Relaxed structures: Fm-3m Ir(111) on P63mc CdSe(10-10)

14 cells of Ir(111) on 3 of CdSe(10-10), with [2-31] along [0001]; the film is strained by +4.6% and −1.7% in the plane and −0.6% along its normal. The learned potential PET-MAD placed the film on the substrate, for up to three pairs of terminations. DFT then relaxed up to 6 Å on each side of the interface, with the rest of the substrate held and the rest of the film rigid, and the same atoms of each slab alone.

The interface (Cd36Ir84Se36), relaxed in r2SCAN+rVV10:
156
Lattice="0 7.0487 0 -12.9854 0 0 0 0 48" pbc="T T F"
Se -10.822 4.154 7.252
Se -6.494 4.154 7.252
Se -2.165 4.154 7.252
Cd -10.818 6.536 8.088
Cd -6.49 6.536 8.088
Cd -2.161 6.536 8.088
Cd -8.657 3.524 8.6
Cd -4.328 3.524 8.6
Cd 0 3.524 8.6
Se -8.656 0.805 8.719
Se -4.327 0.805 8.719
Se 0.001 0.805 8.719
Se -8.658 4.354 11.154
Se -4.329 4.354 11.154
Se -0.001 4.354 11.154
Cd -8.656 7.003 11.239
Cd -4.328 7.003 11.239
Cd 0.001 7.003 11.239
Se -10.821 0.87 12.431
Se -6.493 0.87 12.431
Se -2.164 0.87 12.431
Cd -10.821 3.523 12.431
Cd -6.493 3.523 12.431
Cd -2.164 3.523 12.431
Se -10.821 4.394 14.93
Se -6.493 4.394 14.93
Se -2.164 4.394 14.93
Cd -10.821 7.047 14.93
Cd -6.493 7.047 14.93
Cd -2.164 7.047 14.93
Se -8.657 0.87 16.18
Se -4.329 0.87 16.18
Se 0 0.87 16.18
Cd -8.657 3.523 16.18
Cd -4.329 3.523 16.18
Cd 0 3.523 16.18
Se -8.657 4.394 18.679
Se -4.329 4.394 18.679
Se 0 4.394 18.679
Cd -8.657 7.047 18.679
Cd -4.329 7.047 18.679
Cd 0 7.047 18.679
Se -10.821 0.87 19.928
Se -6.493 0.87 19.928
Se -2.164 0.87 19.928
Cd -10.821 3.523 19.928
Cd -6.493 3.523 19.928
Cd -2.164 3.523 19.928
Se -10.821 4.394 22.428
Se -6.493 4.394 22.428
Se -2.164 4.394 22.428
Cd -10.821 7.047 22.428
Cd -6.493 7.047 22.428
Cd -2.164 7.047 22.428
Cd -4.327 3.397 23.453
Cd -8.664 3.443 23.61
Se -4.332 0.806 23.733
Se -0.017 0.857 23.728
Cd 0.001 3.525 23.704
Se -8.637 0.801 23.756
Se -4.328 4.381 25.882
Se -8.465 4.294 26.082
Se -0.021 4.345 26.193
Cd -12.86 6.955 26.233
Cd -4.292 6.997 26.24
Cd -8.729 6.879 26.295
Se -10.777 1.035 27.337
Cd -10.651 3.849 27.511
Cd -6.236 3.816 27.55
Cd -2.381 4.122 27.558
Se -2.19 0.615 27.821
Se -6.432 0.639 27.858
Ir -8.029 0.113 29.823
Ir -10.765 0.628 29.798
Ir -3.32 1.665 29.841
Ir -6.145 2.149 29.813
Ir -2.405 6.139 29.791
Ir -5.218 6.645 29.809
Ir -0.51 1.135 29.881
Ir -8.903 2.672 29.904
Ir -11.712 3.153 29.927
Ir -1.403 3.653 29.946
Ir -4.268 4.161 29.853
Ir -7.096 4.673 29.928
Ir -9.836 5.158 29.881
Ir -12.594 5.653 29.893
Ir -3.67 0.102 31.985
Ir -6.453 0.605 32.026
Ir -9.223 1.105 32.002
Ir -12.014 1.604 32.022
Ir -1.814 2.112 32.041
Ir -4.582 2.614 31.982
Ir -7.348 3.127 32.035
Ir -10.151 3.627 32.046
Ir -2.739 4.649 32.003
Ir -5.493 5.146 32.015
Ir -8.314 5.656 32.04
Ir -11.075 6.158 32.022
Ir -0.879 6.644 32.024
Ir -12.908 4.144 32.079
Ir -12.341 0.076 34.219
Ir -2.134 0.579 34.218
Ir -4.922 1.089 34.194
Ir -7.697 1.594 34.208
Ir -10.484 2.091 34.209
Ir -0.286 2.602 34.214
Ir -3.071 3.091 34.217
Ir -5.843 3.606 34.215
Ir -8.634 4.11 34.22
Ir -11.389 4.612 34.234
Ir -1.218 5.116 34.211
Ir -3.99 5.621 34.206
Ir -6.769 6.117 34.212
Ir -9.563 6.633 34.222
Ir -8.008 0.063 36.418
Ir -10.791 0.567 36.418
Ir -0.588 1.07 36.418
Ir -3.37 1.573 36.418
Ir -6.153 2.077 36.418
Ir -8.936 2.58 36.418
Ir -11.718 3.084 36.418
Ir -1.515 3.587 36.418
Ir -4.298 4.091 36.418
Ir -7.081 4.594 36.418
Ir -9.863 5.098 36.418
Ir -12.646 5.601 36.418
Ir -2.443 6.105 36.418
Ir -5.226 6.608 36.418
Ir -3.692 0.042 38.603
Ir -6.474 0.545 38.603
Ir -9.257 1.049 38.603
Ir -12.04 1.552 38.603
Ir -1.837 2.055 38.603
Ir -4.62 2.559 38.603
Ir -7.402 3.062 38.603
Ir -10.185 3.566 38.603
Ir -12.967 4.069 38.603
Ir -2.764 4.573 38.603
Ir -5.547 5.076 38.603
Ir -8.33 5.58 38.603
Ir -11.112 6.083 38.603
Ir -0.909 6.587 38.603
Ir -12.364 0.017 40.742
Ir -2.161 0.52 40.742
Ir -4.944 1.024 40.742
Ir -7.726 1.527 40.742
Ir -10.509 2.031 40.742
Ir -0.306 2.534 40.742
Ir -3.089 3.038 40.742
Ir -5.871 3.541 40.742
Ir -8.654 4.045 40.742
Ir -11.437 4.548 40.742
Ir -1.234 5.052 40.742
Ir -4.016 5.555 40.742
Ir -6.799 6.059 40.742
Ir -9.582 6.562 40.742

The strained slab of Fm-3m Ir(111) alone (Ir84), relaxed in r2SCAN+rVV10:
84
Lattice="0 7.0487 0 -12.9854 0 0 0 0 24" pbc="T T F"
Ir -7.956 0.122 6.575
Ir -10.739 0.626 6.575
Ir -0.536 1.129 6.575
Ir -3.319 1.633 6.575
Ir -6.101 2.136 6.575
Ir -8.884 2.639 6.575
Ir -11.666 3.143 6.575
Ir -1.464 3.647 6.575
Ir -4.246 4.15 6.575
Ir -7.029 4.653 6.575
Ir -9.812 5.157 6.575
Ir -12.594 5.66 6.575
Ir -2.391 6.164 6.575
Ir -5.174 6.667 6.575
Ir -3.649 0.101 8.717
Ir -6.431 0.605 8.717
Ir -9.214 1.108 8.717
Ir -11.997 1.611 8.717
Ir -1.794 2.115 8.717
Ir -4.576 2.619 8.717
Ir -7.359 3.122 8.717
Ir -10.142 3.625 8.717
Ir -12.924 4.129 8.717
Ir -2.721 4.632 8.717
Ir -5.504 5.136 8.717
Ir -8.287 5.639 8.717
Ir -11.069 6.143 8.717
Ir -0.866 6.646 8.717
Ir -12.336 0.077 10.906
Ir -2.133 0.58 10.906
Ir -4.916 1.084 10.906
Ir -7.699 1.587 10.906
Ir -10.481 2.091 10.906
Ir -0.278 2.594 10.906
Ir -3.061 3.098 10.906
Ir -5.843 3.601 10.906
Ir -8.626 4.104 10.906
Ir -11.409 4.608 10.906
Ir -1.206 5.111 10.906
Ir -3.988 5.615 10.906
Ir -6.771 6.118 10.906
Ir -9.553 6.622 10.906
Ir -7.998 0.063 13.11
Ir -10.781 0.566 13.11
Ir -0.578 1.07 13.11
Ir -3.361 1.573 13.11
Ir -6.143 2.077 13.11
Ir -8.926 2.58 13.11
Ir -11.708 3.084 13.11
Ir -1.506 3.587 13.11
Ir -4.288 4.091 13.11
Ir -7.071 4.594 13.11
Ir -9.853 5.098 13.11
Ir -12.636 5.601 13.11
Ir -2.433 6.104 13.11
Ir -5.216 6.608 13.11
Ir -3.682 0.041 15.295
Ir -6.465 0.545 15.295
Ir -9.247 1.048 15.295
Ir -12.03 1.552 15.295
Ir -1.827 2.055 15.295
Ir -4.61 2.559 15.295
Ir -7.392 3.062 15.295
Ir -10.175 3.566 15.295
Ir -12.957 4.069 15.295
Ir -2.755 4.573 15.295
Ir -5.537 5.076 15.295
Ir -8.32 5.58 15.295
Ir -11.102 6.083 15.295
Ir -0.9 6.587 15.295
Ir -12.354 0.017 17.434
Ir -2.152 0.52 17.434
Ir -4.934 1.024 17.434
Ir -7.717 1.527 17.434
Ir -10.499 2.031 17.434
Ir -0.296 2.534 17.434
Ir -3.079 3.038 17.434
Ir -5.862 3.541 17.434
Ir -8.644 4.045 17.434
Ir -11.427 4.548 17.434
Ir -1.224 5.051 17.434
Ir -4.007 5.555 17.434
Ir -6.789 6.058 17.434
Ir -9.572 6.562 17.434
